Relaxed surfaces of TeCu (P3m1)

Miller indices refer to the conventional cell with roughly a = 4.1 Å, c = 23.4 Å. A slab's termination, or an adsorbate's site, needn't be the most stable one. Unless it was free, the lattice is the bulk crystal's, which may come from another functional.

A (0001) slab with H added as an adsorbate (Cu21HTe21), relaxed in RPBE with the first 36 atoms held:
43
Lattice="0 7.1396 0 -6.1831 3.5698 0 0 0 34.5993" pbc="T T F"
Te -4.122 2.38 5.824
Te 0 2.38 5.824
Te -2.061 5.95 5.824
Cu -2.061 1.19 6.914
Cu -4.122 4.76 6.914
Cu 0 4.76 6.914
Cu -4.122 2.38 8.413
Cu 0 2.38 8.413
Cu -2.061 5.95 8.413
Te -2.061 1.19 9.599
Te -4.122 4.76 9.599
Te 0 4.76 9.599
Cu -2.061 1.19 12.152
Cu -4.122 4.76 12.152
Cu 0 4.76 12.152
Te 0 0 12.934
Te -2.061 3.57 12.934
Te -4.122 7.14 12.934
Te 0 0 15.755
Te -2.061 3.57 15.755
Te -4.122 7.14 15.755
Cu -4.122 2.38 16.533
Cu 0 2.38 16.533
Cu -2.061 5.95 16.533
Te -4.122 2.38 19.091
Te 0 2.38 19.091
Te -2.061 5.95 19.091
Cu -2.061 1.19 20.161
Cu -4.122 4.76 20.161
Cu 0 4.76 20.161
Cu -4.122 2.38 21.707
Cu 0 2.38 21.707
Cu -2.061 5.95 21.707
Te -2.061 1.19 22.778
Te -4.122 4.76 22.778
Te 0 4.76 22.778
Cu -4.262 4.837 25.454
Cu -2.061 8.162 25.455
Cu -6.043 8.407 25.454
Te -2.061 3.564 26.032
Te -4.123 7.135 26.541
Te 0.001 7.135 26.541
H -2.061 3.563 27.714

A (0001) slab with H added as an adsorbate (Cu21HTe21), relaxed in RPBE with the first 36 atoms held:
43
Lattice="0 7.1396 0 -6.1831 3.5698 0 0 0 34.5993" pbc="T T F"
Te -4.122 2.38 5.824
Te 0 2.38 5.824
Te -2.061 5.95 5.824
Cu -2.061 1.19 6.914
Cu -4.122 4.76 6.914
Cu 0 4.76 6.914
Cu -4.122 2.38 8.413
Cu 0 2.38 8.413
Cu -2.061 5.95 8.413
Te -2.061 1.19 9.599
Te -4.122 4.76 9.599
Te 0 4.76 9.599
Cu -2.061 1.19 12.152
Cu -4.122 4.76 12.152
Cu 0 4.76 12.152
Te 0 0 12.934
Te -2.061 3.57 12.934
Te -4.122 7.14 12.934
Te 0 0 15.755
Te -2.061 3.57 15.755
Te -4.122 7.14 15.755
Cu -4.122 2.38 16.533
Cu 0 2.38 16.533
Cu -2.061 5.95 16.533
Te -4.122 2.38 19.091
Te 0 2.38 19.091
Te -2.061 5.95 19.091
Cu -2.061 1.19 20.161
Cu -4.122 4.76 20.161
Cu 0 4.76 20.161
Cu -4.122 2.38 21.707
Cu 0 2.38 21.707
Cu -2.061 5.95 21.707
Te -2.061 1.19 22.778
Te -4.122 4.76 22.778
Te 0 4.76 22.778
Cu -2.042 1.372 25.416
Cu -4.122 4.21 25.387
Cu -0.019 4.942 25.416
H -4.122 5.972 25.841
Te -0.136 0.098 26.551
Te -1.925 3.667 26.551
Te -4.122 7.553 26.607
